Relaxed surfaces of BaPo (P63/mmc)

Miller indices refer to the conventional cell with roughly a = 5.0 Å, c = 17.1 Å. A slab's termination, or an adsorbate's site, needn't be the most stable one. Unless it was free, the lattice is the bulk crystal's, which may come from another functional.

A (10-10) slab (12 Ba and 12 Po atoms), relaxed in r2SCAN+rVV10:
24
Lattice="4.9977 0 0 0 17.0067 0 0 0 30.2272" pbc="T T F"
Po 2.499 12.755 8.22
Ba 0 10.652 9.403
Ba 0 14.858 9.403
Po 2.499 0.012 10.799
Po 2.499 8.492 10.799
Ba 0 1.936 12.272
Ba 0 6.567 12.272
Po 0 12.755 12.356
Po 2.499 4.252 13.474
Ba 2.499 10.601 13.663
Ba 2.499 14.909 13.663
Po 0 0 15.114
Po 0 8.503 15.114
Ba 2.499 2.097 16.564
Ba 2.499 6.406 16.564
Po 2.499 12.755 16.753
Po 0 4.252 17.871
Ba 0 10.44 17.955
Ba 0 15.07 17.955
Po 2.499 8.515 19.428
Po 2.499 16.995 19.428
Ba 0 2.148 20.825
Ba 0 6.355 20.825
Po 2.499 4.252 22.007

A (11-28) slab (28 Ba and 28 Po atoms), relaxed in r2SCAN+rVV10:
56
Lattice="8.6563 0 0 0 26.2462 0 0 0 25.5696" pbc="T T F"
Po 4.306 11.369 7.893
Po 4.35 24.492 7.893
Po 1.748 4.815 7.955
Po 6.908 17.938 7.955
Ba 3.073 1.504 8.097
Ba 2.871 8.134 8.065
Ba 5.583 14.627 8.097
Ba 5.785 21.257 8.065
Ba 7.456 5.894 9.536
Po 0.006 9.299 9.475
Ba 1.2 19.017 9.536
Po 8.65 22.422 9.475
Ba 1.515 12.539 9.616
Ba 7.141 25.662 9.616
Po 5.841 2.756 9.655
Po 2.816 15.879 9.655
Ba 5.823 10.697 11.028
Ba 2.833 23.82 11.028
Po 1.422 0.889 11.146
Po 4.457 7.417 11.055
Po 7.234 14.012 11.146
Po 4.2 20.54 11.055
Ba 2.948 4.206 11.24
Ba 5.709 17.329 11.24
Ba 1.468 8.763 12.673
Ba 7.188 21.886 12.673
Po 0 5.51 12.785
Po 2.932 12.071 12.785
Po 0 18.633 12.785
Po 5.725 25.195 12.785
Ba 7.188 2.257 12.896
Ba 1.468 15.38 12.896
Ba 5.709 6.814 14.33
Ba 2.948 19.937 14.33
Po 7.234 10.131 14.424
Po 1.422 23.254 14.424
Ba 2.833 0.323 14.541
Po 4.2 3.603 14.515
Ba 5.823 13.446 14.541
Po 4.457 16.726 14.515
Po 2.816 8.264 15.915
Po 5.841 21.387 15.915
Ba 1.2 5.125 16.033
Ba 1.515 11.604 15.954
Ba 7.456 18.248 16.033
Ba 7.141 24.727 15.954
Po 8.65 1.72 16.095
Po 0.006 14.844 16.095
Ba 5.785 2.886 17.504
Ba 5.583 9.516 17.473
Ba 2.871 16.009 17.504
Ba 3.073 22.639 17.473
Po 6.908 6.205 17.615
Po 1.748 19.328 17.615
Po 4.306 12.774 17.677
Po 4.35 25.897 17.677

A (10-11) slab (24 Ba and 24 Po atoms), relaxed in r2SCAN+rVV10:
48
Lattice="9.9955 0 0 2.4989 17.5488 0 0 0 28.3834" pbc="T T F"
Po 10.025 0.259 7.956
Po 5.033 12.9 8.489
Po 9.959 12.901 8.543
Ba 7.493 10.572 9.129
Ba 2.505 10.669 9.214
Ba 7.702 1.566 9.928
Ba 2.509 14.881 9.862
Ba 2.311 1.554 9.982
Po 10.008 8.172 9.951
Po 4.989 8.218 10.056
Ba 7.478 14.556 10.23
Ba 2.505 6 10.96
Ba 7.494 6.014 10.965
Po 5.01 3.421 11.418
Po 9.991 3.508 11.7
Po 5.012 16.442 12.107
Po 9.974 16.46 12.062
Po 7.489 11.944 12.608
Po 2.509 12.01 12.56
Ba 10.021 9.561 13.225
Ba 4.972 9.579 13.325
Ba 5.016 0.595 13.978
Ba 9.971 0.57 14.039
Po 2.495 7.154 14.195
Po 7.5 7.192 14.189
Ba 10.02 13.776 14.345
Ba 4.979 13.751 14.405
Ba 5.023 4.767 15.059
Ba 9.97 4.785 15.158
Po 7.486 2.336 15.823
Po 2.506 2.402 15.775
Po 2.521 15.436 16.321
Po 7.483 15.453 16.276
Po 10 10.838 16.684
Po 4.986 10.925 16.965
Ba 2.502 8.332 17.418
Ba 7.49 8.346 17.424
Ba 5.016 17.339 18.153
Po 5.007 6.128 18.327
Po 9.983 6.175 18.432
Ba 7.685 12.793 18.401
Ba 2.294 12.781 18.455
Ba 9.985 17.014 18.521
Ba 7.49 3.677 19.169
Ba 2.502 3.774 19.255
Po 10.032 1.445 19.84
Po 4.962 1.446 19.895
Po 9.966 14.087 20.427

A (10-13) slab (24 Ba and 24 Po atoms), relaxed in r2SCAN+rVV10 with the first 20 atoms held:
48
Lattice="9.9955 0 0 2.4989 21.3968 0 0 0 26.1204" pbc="T T F"
Ba 2.499 7.479 11.34
Ba 7.497 7.479 11.34
Po 4.998 15.146 11.748
Po 9.995 15.146 11.748
Ba 2.499 17.739 11.913
Ba 7.497 17.739 11.913
Po 4.998 20.276 12.035
Po 9.995 20.276 12.035
Ba 4.998 1.416 12.157
Ba 9.995 1.416 12.157
Po 2.499 4.009 12.322
Po 7.497 4.009 12.322
Ba 4.998 11.676 12.73
Ba 9.995 11.676 12.73
Po 4.998 8.264 13.755
Po 9.995 8.264 13.755
Ba 4.998 4.852 14.78
Ba 9.995 4.852 14.78
Po 2.499 12.519 15.189
Po 7.497 12.519 15.189
Ba 9.993 9.74 8.217
Po 2.502 17.693 8.4
Po 7.5 17.709 8.402
Ba 4.988 20.195 8.515
Ba 10.008 20.195 8.514
Po 5 1.357 8.57
Po 9.995 1.411 8.581
Ba 2.565 3.911 8.815
Ba 7.43 3.915 8.816
Po 9.996 6.508 8.951
Po 4.996 6.441 9.078
Ba 2.506 14.462 9.46
Ba 7.487 14.474 9.453
Po 2.459 11.015 10.156
Po 7.536 11.027 10.15
Ba 4.991 15.091 15.336
Ba 10.003 15.105 15.319
Ba 9.995 20.058 15.441
Po 2.527 17.572 15.532
Po 7.469 17.566 15.533
Ba 4.998 20.217 15.533
Po 5.076 1.229 15.812
Po 9.917 1.224 15.826
Ba 2.499 8.975 16.026
Ba 7.495 9.011 15.976
Po 2.502 5.832 16.97
Po 7.497 5.811 17.111
Ba 7.493 2.58 17.775
